Relaxed surfaces of Pt6Si5 (P21/m)

Miller indices refer to the conventional cell with roughly a = 6.2 Å, b = 3.5 Å, c = 15.5 Å, beta = 93.4°. A slab's termination, or an adsorbate's site, needn't be the most stable one. Unless it was free, the lattice is the bulk crystal's, which may come from another functional.

A (21-3) slab (60 Pt and 50 Si atoms), relaxed in r2SCAN:
110
Lattice="9.376 0 0 0.8234 16.6668 0 0 0 24.0488" pbc="T T F"
Si 8.691 4.142 7.257
Si 2.533 5.68 7.443
Si 7.19 13.046 7.44
Pt 1.519 3.506 7.515
Pt 9.365 12.156 7.49
Si 0.886 14.441 7.544
Si 8.581 16.309 7.466
Pt 4.878 5.713 7.553
Pt 5.882 1.329 7.732
Pt 0.942 7.68 7.684
Si 6.094 8.116 7.716
Si 4.319 10.6 7.712
Pt 3.727 8.291 7.816
Pt 3.015 15.368 7.802
Pt 7.7 6.23 7.902
Si 9.183 9.787 7.909
Pt 6.735 10.714 7.852
Pt 2.856 12.544 7.928
Si 4.853 3.43 8
Pt 8.658 1.809 8.065
Si 1.56 0.98 8.203
Pt 6.403 15.268 8.191
Si 4.449 13.936 9.11
Pt 3.284 2.288 9.366
Si 6.224 5.064 9.419
Si 1.383 11.489 9.37
Pt 7.623 8.627 9.512
Si 9.327 6.594 9.598
Pt 10.038 16.146 9.614
Si 4.998 0.473 9.714
Pt 2.349 6.422 9.731
Si 1.74 4.159 9.78
Pt 8.497 4.249 9.785
Pt 6.717 13.021 9.832
Si 3.507 9.2 9.972
Pt 1.138 9.258 9.999
Pt 4.328 11.524 10.026
Pt 9.586 13.442 10.1
Si 7.838 15.246 10.082
Pt 6.102 2.686 10.201
Pt 5.142 7.182 10.187
Si 6.591 10.668 10.315
Pt 3.586 16.418 10.332
Si 8.404 1.771 10.463
Si 1.78 14.822 11.403
Pt 4.027 13.961 11.53
Si 3.619 5.815 11.619
Pt 6.524 0.356 11.679
Pt 0.687 3.179 11.704
Si 2.46 1.545 11.806
Pt 5.951 5.114 11.826
Pt 9.081 7.462 11.789
Si 6.729 7.461 11.889
Pt 4.974 9.555 11.869
Si 8.324 12.39 11.857
Si 8.605 5.152 12.192
Pt 2.579 7.987 12.179
Si 0.824 10.081 12.16
Pt 1.601 12.428 12.222
Si 5.093 15.997 12.243
Pt 7.848 10.08 12.26
Pt 6.866 14.363 12.345
Pt 0.206 0.519 12.369
Si 3.934 11.727 12.43
Pt 3.525 3.581 12.519
Si 5.773 2.72 12.645
Si 8.525 15.771 13.585
Pt 3.967 1.124 13.717
Si 0.962 6.874 13.734
Pt 1.45 14.856 13.847
Pt 7.343 4.1 13.949
Pt 2.411 10.36 13.862
Si 9.091 2.296 13.967
Pt 3.225 6.018 14.023
Si 4.046 8.342 14.077
Pt 6.415 8.284 14.05
Pt 0.836 4.521 14.217
Si 1.731 0.402 14.335
Pt 5.204 11.12 14.317
Pt 8.432 13.293 14.264
Si 5.813 13.383 14.269
Pt 6.89 1.396 14.435
Pt 9.306 8.915 14.537
Si 7.602 10.948 14.451
Si 1.328 12.478 14.63
Si 6.17 6.053 14.679
Pt 4.268 15.254 14.683
Si 3.103 3.606 14.939
Si 5.993 16.562 15.846
Pt 1.15 2.274 15.858
Si 2.7 14.112 16.049
Pt 8.271 15.733 15.984
Pt 4.696 4.998 16.121
Si 7.746 7.755 16.14
Pt 9.229 11.312 16.147
Pt 4.538 2.174 16.247
Pt 0.818 6.828 16.197
Pt 3.825 9.251 16.233
Si 3.234 6.942 16.337
Si 1.459 9.426 16.333
Pt 1.671 16.213 16.317
Pt 6.611 9.862 16.365
Si 6.667 3.101 16.505
Pt 2.674 11.829 16.495
Pt 6.033 14.036 16.533
Si 8.348 1.233 16.583
Si 0.363 4.496 16.609
Pt 7.564 5.386 16.559
Si 5.02 11.862 16.606
Si 8.237 13.4 16.792

A (10-1) slab (24 Pt and 20 Si atoms), relaxed in r2SCAN:
44
Lattice="3.5225 0 0 0 16.3111 0 0 0 27.8909" pbc="T T F"
Pt 2.642 2.767 7.31
Pt 0.881 6.509 7.814
Si 0.881 4.201 7.871
Si 2.642 1.511 9.312
Si 2.642 6.629 9.269
Pt 0.881 15.878 9.525
Pt 2.642 3.993 9.86
Si 2.642 14.365 10.129
Pt 0.881 8.356 10.254
Si 2.642 10.043 10.38
Pt 0.881 2.006 10.963
Pt 2.642 12.282 11.216
Si 0.881 4.396 11.472
Pt 2.642 6.192 11.561
Si 0.881 16.023 11.862
Pt 0.881 10.216 12.29
Si 0.881 7.796 12.619
Si 0.881 12.718 12.843
Pt 2.642 14.641 12.79
Pt 2.642 1.105 13.071
Pt 0.881 4.992 13.737
Si 0.881 2.618 13.804
Si 2.642 9.704 14.087
Pt 2.642 7.33 14.154
Pt 0.881 11.217 14.82
Si 2.642 15.915 15.048
Pt 0.881 13.991 15.101
Si 2.642 4.526 15.272
Pt 2.642 2.106 15.601
Si 2.642 12.61 16.029
Pt 0.881 6.129 16.33
Si 2.642 7.926 16.419
Pt 0.881 0.039 16.675
Pt 2.642 10.316 16.928
Si 0.881 2.279 17.511
Pt 2.642 3.966 17.637
Si 0.881 14.268 17.762
Pt 0.881 8.329 18.031
Pt 2.642 12.755 18.366
Si 0.881 5.693 18.622
Si 0.881 10.811 18.579
Si 2.642 8.121 20.02
Pt 2.642 5.813 20.077
Pt 0.881 9.555 20.581

A (103) slab (36 Pt and 30 Si atoms), relaxed in r2SCAN:
66
Lattice="3.5225 0 0 0 24.8641 0 0 0 26.9258" pbc="T T F"
Si 0.881 1.584 7.335
Pt 2.642 0.179 8.417
Pt 2.642 2.924 8.374
Si 0.881 4.519 8.482
Pt 0.881 6.853 8.604
Pt 0.881 9.699 8.621
Pt 0.881 21.098 8.837
Pt 2.642 17.191 8.884
Si 0.881 18.682 9.072
Si 0.881 23.476 9.059
Si 2.642 8.291 9.344
Si 0.881 11.931 9.343
Pt 2.642 13.045 10.338
Si 2.642 21.549 10.3
Si 2.642 1.506 10.456
Si 2.642 15.393 10.536
Pt 0.881 3.204 10.595
Si 0.881 6.088 10.819
Pt 2.642 10.227 10.812
Pt 2.642 23.912 10.959
Pt 0.881 17.16 11.133
Pt 0.881 19.848 11.375
Pt 2.642 7.672 11.783
Pt 2.642 4.982 12.036
Pt 0.881 14.676 12.215
Pt 0.881 0.983 12.322
Si 0.881 9.465 12.292
Si 2.642 18.58 12.312
Pt 0.881 11.865 12.394
Pt 2.642 21.693 12.72
Si 0.881 23.371 12.835
Si 0.881 3.392 12.975
Si 2.642 13.116 13.339
Si 0.881 16.597 13.587
Si 2.642 1.457 13.951
Si 2.642 6.343 14.091
Pt 0.881 8.02 14.206
Pt 2.642 17.849 14.532
Pt 2.642 3.867 14.604
Si 0.881 11.134 14.614
Si 2.642 20.249 14.634
Pt 2.642 15.038 14.711
Pt 0.881 24.732 14.89
Pt 0.881 22.041 15.142
Pt 2.642 9.866 15.551
Pt 2.642 12.553 15.792
Pt 0.881 5.802 15.967
Pt 0.881 19.486 16.114
Si 2.642 23.626 16.107
Pt 2.642 1.646 16.331
Si 0.881 14.32 16.389
Si 0.881 3.343 16.47
Si 0.881 8.164 16.626
Pt 0.881 16.669 16.588
Si 2.642 17.782 17.583
Si 0.881 21.423 17.582
Si 2.642 6.238 17.867
Si 2.642 11.031 17.854
Pt 0.881 12.523 18.042
Pt 2.642 8.616 18.088
Pt 2.642 20.014 18.305
Pt 2.642 22.86 18.322
Si 2.642 0.331 18.444
Pt 0.881 4.671 18.509
Pt 0.881 1.926 18.552
Si 2.642 3.266 19.591

A (115) slab (60 Pt and 50 Si atoms), relaxed in r2SCAN with the first 34 atoms held:
110
Lattice="7.1194 0 0 0.7879 22.0664 0 0 0 24.0981" pbc="T T F"
Pt 4.702 1.23 10.206
Pt 2.382 17.303 10.247
Pt 6.35 11.319 10.262
Pt 5.278 17.842 10.257
Si 4.405 7.466 10.539
Si 3.61 19.47 10.562
Si 2.566 1.282 11.418
Si 4.149 11.344 11.394
Pt 2.269 7.517 11.75
Pt 2.481 12.972 11.699
Pt 5.377 13.511 11.709
Pt 1.409 19.495 11.694
Si 5.75 16.164 11.825
Pt 4.115 3.38 11.923
Si 6.138 1.876 12.034
Pt 6.485 7.202 11.962
Si 7.135 9.527 11.968
Si 6.209 4.685 12.064
Si 6.001 19.1 12.13
Pt 6.65 21.425 12.136
Pt 1.114 3.181 12.175
Si 7.386 12.463 12.273
Pt 3.747 21.11 12.348
Pt 4.607 9.132 12.404
Pt 0.64 15.116 12.389
Pt 3.535 15.655 12.399
Si 2.662 5.279 12.68
Si 1.867 17.283 12.704
Si 2.407 9.157 13.536
Si 1.611 21.161 13.56
Pt 0.739 10.785 13.841
Pt 6.786 17.308 13.836
Pt 0.527 5.33 13.892
Pt 3.634 11.324 13.851
Si 6.044 5.649 7.265
Si 0.779 15.977 7.274
Pt 4.091 1.725 7.491
Pt 1.807 18.07 7.464
Si 2.074 20.783 7.523
Pt 6.128 17.52 7.569
Si 1.806 1.134 7.661
Si 2.451 6.038 7.706
Pt 0.432 7.485 7.745
Pt 5.35 11.784 7.668
Si 3.641 13.369 7.679
Si 2.597 8.83 7.809
Pt 2.5 11.235 7.854
Si 3.863 17.103 7.891
Pt 6.301 3.473 8.015
Pt 4.485 7.346 7.977
Pt 2.083 3.635 8.057
Pt 1.306 13.747 8.136
Pt 4.082 19.582 8.134
Pt 6.994 20.121 8.077
Si 5.252 21.691 8.333
Si 6.111 9.511 8.375
Si 6.035 13.484 9.091
Si 4.263 3.458 9.196
Pt 4.24 15.146 9.238
Pt 4.053 9.637 9.642
Pt 7.088 15.643 9.621
Si 7.496 18.322 9.562
Pt 3.082 21.651 9.678
Pt 0.581 1.674 9.769
Pt 1.104 9.414 9.758
Si 1.537 11.857 9.834
Si 0.68 4.085 9.891
Pt 5.813 5.563 9.881
Si 7.604 21.492 9.909
Si 0.845 6.832 9.952
Pt 2.843 5.346 10.096
Si 2.11 14.783 10.197
Si 3.906 13.845 13.901
Pt 2.386 1.215 14.002
Si 5.171 21.796 14.146
Pt 6.535 0.998 14.217
Si 4.548 2.475 14.207
Si 5.532 7.135 14.19
Pt 4.648 4.887 14.329
Si 4.48 16.77 14.264
Pt 4.912 19.213 14.34
Pt 2.934 6.976 14.42
Si 5.639 10.306 14.536
Pt 6.048 12.984 14.477
Pt 1.963 18.991 14.456
Si 0.966 3.102 14.902
Pt 1.776 13.482 14.86
Si 7.101 15.143 15.007
Si 7.025 19.116 15.723
Si 0.764 6.936 15.765
Pt 3.146 2.926 16.041
Pt 6.141 8.506 16.021
Pt 1.934 9.045 15.964
Pt 4.71 14.88 15.962
Pt 6.047 3.087 16.083
Pt 1.531 21.282 16.122
Si 2.153 11.524 16.207
Pt 3.516 17.392 16.244
Si 3.419 19.797 16.289
Si 2.777 0.523 16.392
Si 3.422 5.426 16.437
Si 2.375 15.258 16.419
Pt 0.666 16.843 16.43
Pt 5.584 21.142 16.353
Pt 7.007 11.108 16.529
Pt 1.138 4.836 16.607
Si 3.942 7.844 16.575
Pt 4.209 10.557 16.634
Si 6.304 0.912 16.833
Si 5.238 12.65 16.824

A (20-1) slab (48 Pt and 40 Si atoms), relaxed in r2SCAN:
88
Lattice="3.5225 0 0 0 31.1824 0 0 0 26.5823" pbc="T T F"
Si 2.642 6.633 7.269
Si 2.642 10.031 7.858
Pt 0.881 8.347 7.99
Si 0.881 16.267 7.997
Si 2.642 1.899 8.088
Pt 2.642 4.345 8.18
Pt 2.642 12.439 8.239
Pt 0.881 21.926 8.447
Si 2.642 26.656 8.365
Pt 2.642 17.857 8.564
Pt 0.881 28.204 8.59
Pt 0.881 31.173 8.602
Pt 2.642 24.355 8.66
Si 0.881 19.62 8.885
Pt 2.642 15.131 9.153
Si 0.881 13.3 9.544
Si 2.642 29.827 9.469
Pt 0.881 10.656 9.559
Pt 0.881 2.573 9.65
Si 0.881 4.971 9.658
Pt 2.642 6.733 9.685
Si 2.642 21.884 9.892
Si 0.881 8.43 10.447
Si 2.642 25.429 10.711
Pt 2.642 19.405 10.798
Si 0.881 0.49 10.917
Si 2.642 16.888 10.888
Pt 0.881 23.715 10.884
Pt 2.642 27.894 10.903
Si 2.642 10.601 11.525
Pt 0.881 14.976 11.503
Pt 0.881 12.221 11.8
Pt 2.642 2.03 11.895
Pt 0.881 5.946 11.86
Pt 2.642 8.312 12.055
Pt 2.642 30.442 12.074
Pt 2.642 21.813 12.227
Si 0.881 3.635 12.282
Pt 0.881 26.062 12.34
Pt 0.881 17.636 12.393
Si 0.881 20.08 12.43
Si 0.881 28.578 12.5
Si 2.642 13.779 12.729
Si 0.881 23.676 13.194
Si 2.642 5.788 13.388
Si 0.881 15.685 13.853
Si 2.642 0.886 14.082
Pt 2.642 3.402 14.242
Si 2.642 9.384 14.152
Pt 2.642 11.828 14.189
Si 2.642 25.829 14.3
Pt 0.881 7.651 14.355
Pt 0.881 21.152 14.527
Pt 0.881 30.205 14.508
Pt 2.642 23.518 14.722
Pt 0.881 27.434 14.687
Pt 2.642 17.243 14.782
Pt 2.642 14.488 15.08
Si 0.881 18.863 15.057
Pt 0.881 1.57 15.679
Pt 2.642 5.749 15.698
Si 0.881 12.576 15.694
Si 2.642 28.974 15.666
Pt 0.881 10.059 15.785
Si 0.881 4.035 15.871
Si 2.642 21.034 16.135
Si 0.881 7.58 16.69
Pt 0.881 22.731 16.898
Si 2.642 24.493 16.925
Pt 2.642 26.891 16.932
Si 2.642 16.164 17.038
Pt 2.642 18.808 17.024
Si 0.881 30.819 17.113
Pt 0.881 14.333 17.429
Si 2.642 9.844 17.697
Pt 0.881 5.109 17.922
Pt 2.642 1.26 17.992
Pt 0.881 11.607 18.018
Pt 2.642 29.473 17.98
Pt 2.642 7.538 18.135
Si 0.881 2.808 18.217
Pt 0.881 17.024 18.343
Pt 0.881 25.119 18.402
Si 0.881 27.565 18.495
Si 2.642 13.197 18.585
Pt 2.642 21.117 18.593
Si 0.881 19.433 18.725
Si 0.881 22.831 19.313

A (102) slab (72 Pt and 60 Si atoms), relaxed in r2SCAN:
132
Lattice="7.0449 0 0 0 20.38 0 0 0 27.5777" pbc="T T F"
Si 0.894 3.286 7.216
Pt 6.121 9.34 7.214
Pt 2.682 9.352 7.282
Si 0.897 18.94 7.254
Si 4.426 4.148 7.387
Si 4.42 10.842 7.644
Si 0.866 10.715 7.678
Si 4.42 18.259 7.706
Pt 2.922 2.199 7.872
Pt 5.907 2.222 7.888
Pt 4.455 13.333 7.874
Pt 6.435 5.015 8.044
Pt 0.909 13.136 7.953
Pt 2.413 4.967 8.086
Pt 2.346 17.178 8.315
Pt 6.505 17.187 8.298
Si 6.187 7.293 8.536
Si 4.429 15.691 8.516
Si 2.617 7.224 8.561
Pt 2.697 19.859 8.705
Pt 6.141 19.866 8.722
Si 0.895 15.361 8.769
Si 0.897 1.076 8.877
Si 4.414 1.014 9.379
Pt 0.915 8.761 9.419
Pt 4.351 8.8 9.423
Si 2.716 13.427 9.357
Si 6.167 13.385 9.431
Pt 0.877 3.243 9.934
Pt 4.398 3.328 9.985
Pt 4.454 6.118 10.057
Pt 0.657 11.388 10.135
Pt 4.585 11.457 10.067
Pt 0.867 6.096 10.261
Pt 2.739 15.584 10.593
Pt 6.078 15.587 10.553
Si 2.619 18.09 10.567
Si 6.204 18.098 10.562
Si 6.13 9.829 10.788
Si 2.644 10.398 10.918
Si 2.595 4.375 11.061
Si 6.204 4.363 11.071
Pt 4.405 19.632 11.05
Pt 0.896 19.736 11.086
Si 4.381 7.846 11.676
Si 0.897 7.907 11.746
Pt 2.628 12.967 11.679
Si 0.879 1.85 11.84
Pt 6.184 13.063 11.82
Si 4.407 2.348 12.099
Si 4.394 14.639 12.29
Si 0.906 14.671 12.259
Pt 0.866 17.19 12.331
Pt 4.44 17.183 12.382
Pt 2.694 6.134 12.605
Pt 6.133 6.096 12.639
Pt 2.672 8.996 12.837
Pt 2.778 0.803 12.899
Pt 6.035 0.775 12.916
Pt 6.129 8.914 12.921
Pt 2.598 3.485 13.427
Pt 6.212 3.45 13.421
Si 6.171 11.23 13.413
Si 0.87 19.469 13.444
Si 2.646 11.308 13.484
Si 4.41 19.371 13.483
Si 4.406 5.033 14.042
Si 2.642 17.351 14.042
Si 0.88 5.112 14.112
Pt 0.839 12.891 14.104
Pt 4.454 12.857 14.098
Si 6.181 17.253 14.081
Pt 0.922 7.428 14.604
Pt 4.273 15.539 14.627
Pt 1.017 15.567 14.609
Pt 4.38 7.346 14.688
Pt 0.918 10.246 14.887
Pt 4.357 10.208 14.921
Pt 2.612 19.538 15.143
Si 2.657 1.702 15.236
Pt 6.186 19.532 15.195
Si 6.146 1.671 15.266
Si 2.644 13.994 15.427
Pt 0.867 3.279 15.705
Si 6.172 14.492 15.685
Pt 4.424 3.375 15.846
Si 6.155 8.435 15.779
Si 2.671 8.496 15.849
Pt 6.156 16.985 16.439
Si 0.848 11.979 16.454
Si 4.456 11.967 16.465
Pt 2.647 17.09 16.475
Si 4.408 5.944 16.607
Si 0.921 6.512 16.737
Pt 4.313 0.758 16.933
Pt 0.974 0.754 16.972
Si 0.848 18.624 16.963
Si 4.433 18.632 16.958
Pt 6.185 10.245 17.265
Pt 6.395 4.954 17.39
Pt 2.467 4.885 17.458
Pt 2.597 10.223 17.468
Pt 2.653 13.013 17.54
Pt 6.175 13.098 17.591
Si 0.884 2.956 18.095
Pt 2.7 7.542 18.102
Pt 6.136 7.58 18.106
Si 2.638 15.328 18.146
Si 4.335 2.914 18.169
Si 6.155 15.266 18.648
Si 6.156 0.981 18.756
Pt 0.91 16.856 18.803
Pt 4.354 16.862 18.82
Si 2.623 0.651 19.009
Si 0.864 9.048 18.99
Si 4.434 9.118 18.964
Pt 0.546 19.535 19.227
Pt 4.705 19.544 19.21
Pt 4.639 11.375 19.439
Pt 0.617 11.327 19.482
Pt 6.142 3.206 19.572
Pt 1.145 14.12 19.637
Pt 2.596 3.009 19.651
Pt 4.13 14.142 19.654
Si 6.185 5.626 19.848
Si 2.632 18.463 19.819
Si 2.632 5.5 19.881
Si 2.626 12.193 20.138
Pt 4.37 6.99 20.243
Pt 0.93 7.001 20.311
Si 6.158 13.055 20.309
Si 6.154 17.782 20.271
